Relaxed surfaces of MnSiCoIr (F-43m)

Miller indices refer to the conventional cell with roughly a = 5.8 Å. A slab's termination, or an adsorbate's site, needn't be the most stable one. Unless it was free, the lattice is the bulk crystal's, which may come from another functional.

A (110) slab (5 Co, 5 Ir, 5 Mn and 5 Si atoms, net moment 25.5 μB), relaxed in r2SCAN:
20
Lattice="4.1195 0 0 0 5.8259 0 0 0 22.5591" pbc="T T F"
Mn 0 0.05 6.939
Si 0 2.942 7.227
Co 2.06 1.546 7.261
Ir 2.06 4.313 7.258
Ir 0 1.42 9.239
Co 0 4.371 9.232
Si 2.06 5.816 9.156
Mn 2.06 2.89 9.264
Co 2.06 1.419 11.28
Si 0 2.883 11.28
Ir 2.06 4.37 11.28
Mn 0 5.804 11.28
Ir 0 1.42 13.32
Mn 2.06 2.89 13.295
Co 0 4.371 13.327
Si 2.06 5.816 13.403
Co 2.06 1.546 15.299
Si 0 2.942 15.332
Ir 2.06 4.313 15.301
Mn 0 0.05 15.62

A (331) slab (8 Co, 8 Ir, 8 Mn and 8 Si atoms, net moment 41.6 μB), relaxed in r2SCAN with the first 12 atoms held:
32
Lattice="4.1195 0 0 2.0598 8.9783 0 0 0 24.6783" pbc="T T F"
Si 4.12 3.78 10.501
Co 2.06 2.363 10.836
Mn 4.12 0.945 11.17
Ir 4.12 8.506 11.504
Si 2.06 7.088 11.838
Co 4.12 5.671 12.172
Mn 2.06 4.253 12.506
Ir 4.12 2.835 12.84
Si 2.06 1.418 13.174
Co 0 0 13.509
Mn 4.12 7.561 13.843
Ir 2.06 6.143 14.177
Mn 4.119 0.051 7.114
Ir 4.119 7.502 7.653
Si 2.06 6.161 7.878
Mn 2.06 3.316 8.22
Co 4.119 4.821 8.247
Ir 4.119 1.913 8.895
Si 2.06 0.536 9.061
Co 2.06 8.047 9.531
Mn 4.119 6.606 9.895
Ir 2.06 5.169 10.184
Si 4.12 4.762 14.558
Co 2.06 3.336 14.818
Mn 4.12 1.878 15.119
Ir 2.06 0.438 15.604
Si 2.06 8.055 15.806
Co 4.12 6.701 16.1
Mn 2.06 5.32 16.72
Ir 4.12 3.745 16.757
Si 2.06 2.445 17.066
Co 4.12 1.067 17.332

A (111) slab (4 Co, 4 Ir, 4 Mn and 4 Si atoms, net moment 20.1 μB), relaxed in r2SCAN with the first 6 atoms held:
16
Lattice="4.1195 0 0 -2.0598 3.5676 0 0 0 26.9335" pbc="T T F"
Ir 2.06 1.189 11.364
Si 0 0 12.205
Co 0 2.378 13.046
Mn 2.06 1.189 13.887
Ir 0 0 14.728
Si 0 2.378 15.569
Mn 0 0 7.054
Ir 0 2.378 8.098
Si 2.06 1.189 8.747
Co 0 0 9.703
Mn 0 2.378 10.546
Co 2.06 1.189 16.396
Mn 0 0 17.227
Ir 0 2.378 18.149
Si 2.06 1.189 18.817
Co 0 0 19.565

A (211) slab (9 Co, 9 Ir, 9 Mn and 9 Si atoms, net moment 46.2 μB), relaxed in r2SCAN with the first 12 atoms held:
36
Lattice="4.1195 0 0 0 10.0908 0 0 0 23.8337" pbc="T T F"
Co 0 0.841 10.728
Mn 0 3.364 10.728
Ir 0 5.886 10.728
Si 0 8.409 10.728
Mn 2.06 0 11.917
Ir 2.06 2.523 11.917
Si 2.06 5.045 11.917
Co 2.06 7.568 11.917
Si 0 1.682 13.106
Co 0 4.204 13.106
Mn 0 6.727 13.106
Ir 0 9.25 13.106
Mn 2.06 3.417 7.043
Co 2.06 0.802 7.274
Ir 2.06 5.998 7.319
Si 2.06 8.464 7.302
Si 0 5.026 8.249
Mn 0 10.037 8.194
Co 0 7.557 8.341
Ir 0 2.522 8.357
Si 2.06 1.699 9.499
Co 2.06 4.209 9.54
Mn 2.06 6.746 9.586
Ir 2.06 9.27 9.602
Co 2.06 0.843 14.238
Mn 2.06 3.351 14.242
Ir 2.06 5.88 14.302
Si 2.06 8.389 14.275
Ir 0 2.572 15.511
Si 0 5.067 15.532
Co 0 7.525 15.483
Mn 0 0.01 15.561
Si 2.06 1.597 16.469
Co 2.06 4.026 16.481
Ir 2.06 9.214 16.497
Mn 2.06 6.611 16.804
